Relaxed structures: amorphous W45B40Si10Mo5

A learned potential made each cell by melting and quenching, and DFT then relaxed it at 0 K.

A cell of the glass, with its volume free (40 B, 5 Mo, 10 Si and 45 W atoms), relaxed in r2SCAN:
100
Lattice="10.5814 0 0 0 10.5814 0 0 0 10.5814" pbc="T T T"
W 0.225 1.845 0.011
B 1.309 4.041 0.161
W 6.299 9.109 0.228
B 4.93 4.268 0.284
B 0.94 5.878 0.309
B 3.274 0.496 0.465
W 7.638 6.487 0.526
B 8.483 9.415 0.533
W 5.397 1.891 0.562
W 9.878 4.526 1.026
B 1.837 7.529 1.041
W 10.065 7.826 1.039
W 3.067 5.402 1.073
W 1.318 9.837 1.054
B 4.695 10.329 1.152
B 8.755 2.507 1.378
B 4.053 3.396 1.654
W 5.251 6.889 1.695
W 9.486 0.274 1.959
B 0.987 1.222 2.109
B 10.26 2.467 2.342
W 1.766 3.297 2.301
Mo 7.085 4.18 2.319
B 5.26 9.076 2.465
W 6.341 0.491 2.639
W 3.232 0.831 2.606
W 7.631 8.466 2.562
B 5.168 2.526 2.668
W 1.105 6.196 2.763
Si 9.003 6.228 2.779
Mo 2.772 8.503 3.043
B 6.915 6.322 3.055
B 3.49 6.45 3.12
B 1.298 10.311 3.152
W 4.312 4.552 3.571
W 8.442 2.342 3.72
W 10.302 8.76 3.729
W 10.277 4.226 4.02
B 4.908 1.557 4.14
Si 8.364 10.361 4.076
B 1.993 4.522 4.266
W 0.562 1.401 4.407
Si 2.822 2.523 4.52
Si 6.242 3.268 4.466
B 10.149 6.449 4.539
W 5.229 7.306 4.473
B 1.283 7.523 4.514
B 2.363 10.3 4.546
W 4.607 9.908 4.733
W 7.962 6.942 5.021
W 2.796 6.306 5.381
W 6.789 0.974 5.596
B 1.015 10.291 5.74
Si 6.821 9.024 5.751
Si 9.734 2.812 5.993
Si 5.579 5.187 5.981
W 4.515 2.624 6.234
W 0.03 7.774 6.316
B 3.787 8.166 6.301
Mo 9.326 10.073 6.313
Mo 1.563 3.829 6.353
W 9.618 5.357 6.528
W 7.411 3.549 6.651
W 3.072 10.335 6.78
B 3.674 4.672 6.982
B 8.41 1.519 7.2
B 1.054 5.973 7.243
B 5.233 9.659 7.197
B 5.24 0.815 7.34
B 0.898 9.64 7.305
W 0.392 1.205 7.468
Si 8.408 7.898 7.552
Si 2.663 2.116 7.839
W 4.616 6.62 7.845
W 2.031 7.855 7.974
B 0.422 4.641 8.134
B 4.004 8.769 8.086
W 7.224 10.139 8.119
W 7.36 5.697 8.238
Si 6.728 2.02 8.544
B 4.595 2.062 8.491
W 9.368 3.252 8.644
B 9.183 0.932 8.685
W 5.205 4.08 8.668
B 5.579 8.556 8.767
B 1.12 3.255 8.911
W 2.43 5.298 8.908
W 10.163 6.53 9.172
W 10.039 9.522 9.202
W 2.034 10.375 9.265
Mo 4.601 0.029 9.351
B 8.711 5.047 9.81
B 5.856 7.1 9.784
B 8.37 8.198 9.817
B 4.549 5.858 10.047
B 1.225 8.179 10.043
W 3.559 7.927 10.247
W 3.06 2.715 10.279
W 8.002 0.974 10.502
W 7.265 3.662 10.455

A cell of the glass, with its volume free (40 B, 5 Mo, 10 Si and 45 W atoms), relaxed in r2SCAN:
100
Lattice="10.5594 0 0 0 10.5594 0 0 0 10.5594" pbc="T T T"
W 8.009 3.415 0.039
B 8.694 1.146 0.169
W 2.329 4.448 0.346
W 5.207 3.428 0.373
W 4.448 0.705 0.519
B 4.776 7.451 0.613
B 7.735 10.286 0.658
Mo 0.042 2.202 0.941
W 8.528 7.815 0.976
W 1.945 10.399 0.995
B 2.506 2.177 1.125
W 2.343 7.323 1.162
Si 0.109 6.197 1.318
Si 6.737 1.388 1.493
B 6.203 7.51 1.644
B 0.475 8.381 1.556
W 9.773 10.206 1.568
W 7.188 5.308 1.807
W 4.33 5.511 2.02
B 3.523 3.287 2.065
W 4.416 8.928 2.211
B 7.223 3.075 2.416
Si 9.286 3.886 2.413
B 5.404 0.36 2.643
W 7.31 9.685 2.8
W 1.419 3.268 2.923
B 9.79 8.42 2.896
B 7.339 7.317 2.997
Si 0.711 0.896 3.054
W 3.366 1.049 3.084
B 5.908 4.001 3.062
B 3.215 7.245 3.142
W 1.706 9.021 3.37
W 9.145 6.219 3.518
B 5.872 8.03 3.646
Mo 8.871 1.851 3.826
W 1.491 5.893 3.759
B 3.821 5.972 4.139
B 0.03 7.69 4.192
W 6.043 2.024 4.286
W 3.891 3.727 4.344
W 6.086 5.759 4.471
W 10.055 9.892 4.72
W 5.278 9.938 4.791
B 3.09 10.254 4.935
W 10.203 4.188 4.958
Si 7.672 0.159 5.197
B 1.82 3.699 5.154
Si 7.69 3.862 5.199
W 3.508 7.928 5.211
B 3.916 1.292 5.298
W 1.585 1.423 5.287
W 7.444 8.048 5.29
B 1.278 7.828 5.352
B 8.236 5.752 5.564
B 4.186 5.735 5.781
B 1.689 9.645 5.799
B 5.491 3.542 6.064
Si 9.646 1.704 6.167
W 9.977 6.997 6.225
W 2.044 5.598 6.341
B 5.268 1.087 6.37
B 5.604 5.232 6.61
B 5.365 8.288 6.562
B 6.391 6.815 6.679
W 7.205 2.089 6.856
B 10.514 5.084 6.914
Si 8.91 9.364 6.894
W 3.487 2.782 7.078
Mo 3.414 0.078 7.326
W 0.778 3.175 7.3
W 6.538 10.012 7.421
W 1.832 8.109 7.532
W 0.464 0.047 7.557
W 8.578 4.574 7.655
Mo 4.279 6.639 7.832
B 6.551 5.759 7.968
B 10.161 8.22 8.077
B 4.948 8.772 8.2
W 5.784 3.737 8.334
W 7.997 7.346 8.385
B 2.216 4.136 8.631
W 9.399 1.906 8.694
Mo 0.439 6.005 8.779
B 4.411 1.826 9.016
B 4.99 10.422 9.024
B 1.927 10.191 9.146
B 3.708 3.569 9.255
B 2.419 6.829 9.395
W 8.85 9.81 9.357
W 6.723 1.245 9.488
W 2.093 1.868 9.451
Si 10.555 3.846 9.719
W 3.539 8.829 9.849
B 0.314 0.331 9.904
W 0.594 8.588 9.959
Si 8.823 5.714 10.135
W 6.176 6.065 10.104
B 3.873 6.279 10.247
W 6.285 8.922 10.241

A cell of the glass, with its volume free (40 B, 5 Mo, 10 Si and 45 W atoms), relaxed in r2SCAN:
100
Lattice="10.5843 0 0 0 10.5843 0 0 0 10.5843" pbc="T T T"
W 2.246 9.862 0.044
W 3.05 4.571 0.129
Si 2.675 7.167 0.377
B 5.198 4.773 0.598
W 0.071 7.407 0.551
W 6.561 9.389 0.564
B 9.399 1.878 0.814
B 9.32 5.448 1.021
B 8.897 9.043 0.951
B 2.007 1.238 1.249
B 8.745 3.55 1.193
B 3.033 2.716 1.34
W 4.337 0.797 1.434
Mo 0.743 3.016 1.435
B 6.213 5.559 1.659
W 0.067 0.064 1.762
W 6.945 1.5 1.82
W 4.08 8.718 1.825
W 7.989 7.071 1.855
Si 1.413 5.532 1.952
B 9.866 8.414 2.332
B 2.404 10.402 2.298
W 5.008 3.424 2.445
B 7.394 3.674 2.438
W 4.077 6.044 2.414
B 5.904 10.093 2.505
Mo 1.578 8.166 2.649
W 9.229 2.05 3.026
W 8.163 9.777 3.115
W 9.154 4.86 3.187
W 2.834 1.988 3.375
B 10.5 9.407 3.602
W 6.578 5.584 3.757
B 1.335 10.547 3.848
B 3.306 4.238 3.944
B 3.481 7.754 3.855
W 5.677 8.312 3.893
B 0.564 1.542 3.984
W 0.897 3.727 4.067
B 7.64 7.644 4.212
Mo 3.488 10.017 4.226
W 5.82 0.612 4.358
W 7.145 2.979 4.542
W 1.991 6.132 4.496
W 9.725 7.573 4.459
B 4.526 6.537 4.613
B 8.085 0.859 4.718
B 10.301 5.415 5.007
Si 1.407 8.834 5.254
W 10.041 10.555 5.388
B 2.617 3.644 5.521
W 4.615 2.713 5.56
B 6.045 4.514 5.643
Si 8.26 4.937 5.731
W 9.65 2.548 5.812
B 5.322 9.413 5.779
W 1.867 1.555 5.884
W 7.571 9.329 5.874
W 3.623 8.022 6.134
B 0.204 6.547 6.186
W 3.984 5.263 6.307
W 6.411 6.698 6.293
Si 6.858 1.504 6.588
B 1.907 6.571 6.704
W 3.991 0.305 6.818
W 1.003 4.458 6.804
Si 9.709 8.404 6.975
B 0.259 1.39 7.392
B 8.232 2.641 7.552
B 6.585 10.394 7.609
W 6.356 3.976 7.726
W 1.13 9.863 7.691
B 5.178 2.071 7.792
W 8.877 0.338 7.998
W 3.23 3.208 7.993
B 1.913 1.404 8.092
B 9.842 2.755 8.098
Si 8.372 5.745 8.134
B 5.376 6.128 8.197
W 5.645 8.508 8.213
W 0.259 6.688 8.369
Si 3.239 8.905 8.486
W 3.079 6.274 8.58
B 1.59 4.761 8.95
W 8.235 8.118 9.245
B 7.083 10.207 9.185
W 4.707 0.362 9.289
B 5.024 4.916 9.393
B 1.557 8.052 9.393
W 0.238 1.358 9.712
W 8.104 2.506 9.726
W 10.282 4.228 9.789
Si 10.229 9.58 9.819
Si 2.771 1.854 10.036
B 9.209 6.217 10.04
Mo 5.354 2.79 10.115
B 4.492 8.984 10.227
B 6.642 0.89 10.321
W 7.385 4.954 10.351
Mo 5.364 6.929 10.492

A cell of the glass, with its volume free (40 B, 5 Mo, 10 Si and 45 W atoms), relaxed in r2SCAN:
100
Lattice="10.5993 0 0 0 10.5993 0 0 0 10.5993" pbc="T T T"
Si 6.084 1.797 0.071
W 3.015 3.991 0.16
Mo 4.255 6.865 0.278
B 1 3.174 0.412
W 9.44 8.374 0.53
W 7.103 6.256 0.849
W 4.287 9.635 0.758
B 8.018 1.504 0.899
Si 6.735 8.752 0.969
W 1.667 7.961 1.066
W 9.86 2.566 1.562
W 7.284 3.618 1.622
Si 5.013 4.75 1.572
W 0.814 5.208 1.553
B 9.28 6.206 1.634
B 0.449 10.053 1.551
W 1.913 1.476 1.724
W 4.83 2.177 2.036
B 2.218 9.885 1.973
W 8.641 10.459 2.093
B 10.507 7.236 2.152
B 6.94 1.338 2.54
B 9.459 4.485 2.491
Si 2.825 3.602 2.743
Si 5.323 7.472 2.673
B 8.064 5.553 2.783
W 3.232 6.03 2.756
B 1.322 6.895 3.104
W 7.897 7.846 3.086
Si 3.876 0.325 3.212
W 6.098 9.851 3.203
B 6.562 2.754 3.598
W 10.568 0.86 3.69
Mo 3.248 8.645 3.671
W 0.335 8.821 3.702
B 1.969 10.557 3.692
W 0.588 3.529 3.847
Mo 6.006 5.271 3.862
B 5.587 1.357 3.997
Mo 9.963 6.177 4.106
B 8.919 9.773 4.176
W 8.276 3.986 4.375
W 7.797 1.078 4.665
W 2.769 1.839 4.921
B 9.562 2.368 4.917
B 9.155 8.121 4.878
W 3.397 4.562 5.111
Si 4.623 6.899 5.14
W 1.978 6.867 5.307
W 5.588 2.867 5.704
B 10.008 10.165 5.673
W 5.001 10.536 5.701
B 10.227 3.718 5.819
W 7.58 6.665 5.858
W 7.593 9.264 5.901
W 1.783 9.847 5.9
B 1.414 3.595 5.961
B 3.637 8.577 6.029
B 7.143 4.5 6.269
W 0.335 1.561 6.438
Si 9.666 5.588 6.506
B 7.021 0.776 6.696
B 3.987 1.528 6.841
B 2.046 5.029 6.767
W 10.39 8.119 6.762
W 8.376 2.668 6.895
B 2.35 1.249 7.1
W 5.317 5.43 7.125
B 0.942 6.209 7.261
W 5.461 8.244 7.274
B 6.531 3.631 7.726
W 3.296 3.491 7.845
W 8.972 10.586 7.784
W 0.217 4.047 7.934
W 2.869 7.374 7.892
B 6.762 10.035 7.892
W 5.69 1.625 8.25
Mo 3.348 10.255 8.309
B 10.019 1.893 8.414
W 8.078 5.286 8.409
B 1.41 8.859 8.399
W 8.308 7.961 8.617
B 1.953 5.337 8.684
B 3.723 5.506 9.05
B 5.445 9.913 9.041
B 10.421 9.138 9.105
W 1.628 1.916 9.21
Si 6.021 6.846 9.155
B 1.223 10.307 9.217
W 0.301 6.812 9.288
B 4.446 8.518 9.345
W 8.234 2.649 9.576
W 5.645 4.329 9.645
B 10.353 2.747 9.946
W 7.395 10.466 10.016
W 10.079 0.481 10.329
Si 3.789 1.361 10.28
B 8.039 4.611 10.423
B 2.185 6.112 10.369
B 9.079 6.16 10.355

A cell of the glass, with its volume free (40 B, 5 Mo, 10 Si and 45 W atoms), relaxed in r2SCAN:
100
Lattice="10.5845 0 0 0 10.5845 0 0 0 10.5845" pbc="T T T"
W 10.387 4.081 0.128
B 10.095 1.865 0.155
B 0.275 9.146 0.302
B 5.91 1.67 0.542
B 1.208 2.238 0.609
Mo 4.991 10.099 0.657
W 3.638 2.019 0.935
B 6.544 8.508 0.862
W 8.111 2.249 0.953
Si 7.409 10.474 1.026
B 8.207 4.528 1.056
W 3.203 6.427 1.237
W 1.928 10.576 1.179
B 3.794 4.257 1.277
B 1.16 5.582 1.315
W 6.787 6.354 1.291
W 8.865 8.394 1.273
B 5.059 7.923 1.459
W 5.957 3.816 1.641
B 10.486 9.895 1.873
W 9.736 5.867 2.124
W 1.187 7.968 2.124
B 9.219 3.661 2.291
W 1.836 3.689 2.352
B 3.717 0.361 2.489
W 10.56 1.597 2.491
W 5.775 1.288 2.752
B 4.1 3.32 2.803
B 1.692 5.787 3.04
W 3.761 8.832 2.951
W 6.72 8.948 3.004
B 8.129 7.175 3.152
W 4.289 5.422 3.343
B 9.99 7.795 3.334
B 3.454 1.891 3.355
Si 9.029 10.319 3.376
Si 8.156 2.16 3.538
B 2.664 7.072 3.63
Si 7.012 4.53 3.881
B 1.852 1.437 4.005
W 0.914 9.952 3.972
B 9.29 6.324 4.203
W 9.712 4.089 4.377
B 0.64 2.465 4.649
W 6.213 6.786 4.594
B 5.291 9.062 4.772
W 3.814 0.264 4.903
Mo 6.912 0.314 4.89
W 5.191 2.858 4.852
W 0.81 6.958 4.907
W 8.899 8.4 5.049
Mo 2.629 3.493 5.093
B 4.383 5.224 5.459
W 3.749 7.584 5.554
B 6.838 8.741 5.566
Mo 9.342 1.727 5.87
Si 9.235 5.921 6.201
W 1.52 1.056 6.316
B 0.603 3.199 6.33
Si 2.495 5.571 6.312
Si 0.407 9.3 6.306
B 3.658 2.027 6.441
W 7.305 4.301 6.406
B 5.377 6.052 6.569
B 9.583 3.854 6.82
Si 6.808 1.848 6.86
W 5.565 9.721 7.035
Si 3.058 9.623 7.087
Mo 8.196 9.962 7.143
W 7.256 7.171 7.156
B 2.243 2.938 7.391
W 4.386 3.97 7.402
B 10.201 0.347 7.601
W 1.947 7.53 7.79
W 9.853 7.669 7.794
B 8.74 1.306 8.015
W 0.486 5.102 8.006
B 6.051 5.439 8.035
B 2.925 5.43 8.3
W 4.668 7.418 8.295
W 3.682 1.053 8.527
W 0.269 2.246 8.54
B 9.128 4.042 8.535
W 1.233 9.986 8.912
B 4.947 9.574 9.14
W 6.656 0.873 9.162
B 8.722 2.436 9.378
B 6.531 6.448 9.403
W 7.245 8.673 9.432
Si 5.06 2.757 9.591
W 2.425 3.653 9.65
W 7.199 4.126 9.579
B 2.931 6.542 9.58
W 9.305 0.035 9.827
W 8.835 6.154 9.833
B 9.611 8.403 9.817
B 2.034 1.322 9.902
W 4.689 5.233 9.957
W 0.765 7.037 10.229
W 3.103 8.619 10.355

A cell of the glass, with its volume free (40 B, 5 Mo, 10 Si and 45 W atoms), relaxed in r2SCAN:
100
Lattice="10.6061 0 0 0 10.6061 0 0 0 10.6061" pbc="T T T"
Si 5.923 3.229 0.424
W 10.487 5.875 0.527
W 5.359 5.569 0.606
Si 4.88 8.288 0.555
Si 9.9 0.155 0.724
W 2.302 3.001 0.688
W 2.356 7.005 0.964
B 2.548 0.804 1.073
B 8.86 4.206 1.09
B 3.164 4.915 1.315
W 7.892 7.235 1.442
W 6.109 0.84 1.471
B 3.955 10.456 1.52
B 8.443 1.213 1.648
B 7.384 5.063 1.552
Mo 10.287 2.682 1.715
B 3.878 1.641 1.79
W 0.247 8.63 1.762
B 2.506 9.159 1.823
B 6.274 8.951 1.862
W 8.362 9.728 2.462
Mo 7.558 3.063 2.629
Si 3.992 6.319 2.62
B 0.542 6.656 2.618
W 4.308 3.625 2.772
W 1.587 4.77 2.951
W 9.174 5.495 3.05
B 1.605 9.998 3.039
B 3.431 9.735 3.148
W 1.961 1.793 3.226
B 6.277 9.882 3.271
W 6.183 5.741 3.432
B 7.054 0.752 3.594
Si 9.107 1.155 3.732
Mo 2.212 7.822 3.674
W 4.797 0.852 3.89
Si 8.775 7.851 4.013
B 6.075 3.577 4.112
W 4.996 8.355 4.14
W 10.124 3.366 4.429
B 2.766 3.477 4.479
W 10.502 9.69 4.457
B 0.423 1.252 4.648
W 3.31 5.651 4.925
Si 7.792 4.392 4.951
B 3.248 1.874 5.065
W 2.615 10.256 5.107
W 0.181 6.387 5.156
B 1.354 4.471 5.27
W 7.111 1.968 5.411
W 7.282 9.761 5.376
B 5.341 6.639 5.468
W 4.698 3.423 5.705
B 1.177 8.408 5.735
Mo 7.559 6.643 5.794
B 4.723 9.679 6.012
Mo 1.517 2.442 6.227
W 9.618 0.984 6.286
B 8.9 3.232 6.312
B 5.729 8.209 6.26
B 10.453 4.397 6.397
W 3.299 7.84 6.495
W 9.475 8.562 6.689
W 4.159 1.008 6.943
Si 4.578 5.584 7.1
B 0.99 7.514 7.325
B 5.756 2.453 7.371
W 1.83 5.164 7.417
B 7.065 8.015 7.352
W 1.38 9.956 7.439
W 7.144 4.143 7.477
W 7.282 0.972 7.866
B 0.566 1.384 7.912
B 7.363 6.29 7.936
W 9.836 6.091 8.013
W 9.84 3.133 8.236
B 7.676 9.372 8.162
W 5.314 9.49 8.31
B 2.334 8.186 8.408
B 3.081 0.169 8.592
Si 2.224 2.751 8.579
W 9.581 10.56 8.765
W 4.44 3.846 8.908
B 5.926 5.637 8.872
B 8.863 8.434 8.985
B 6.13 2.368 9.115
W 3.971 6.917 9.106
B 0.461 4.658 9.331
W 0.352 8.238 9.482
W 6.742 7.604 9.588
B 6.174 0.733 9.796
W 7.953 5.07 9.909
W 1.117 0.978 9.997
W 4.154 1.318 10.04
Si 2.401 5.147 9.955
B 9.005 7.11 10.073
W 8.184 2.254 10.299
W 2.757 9.44 10.289
B 9.984 3.728 10.398
W 7.614 9.925 10.483
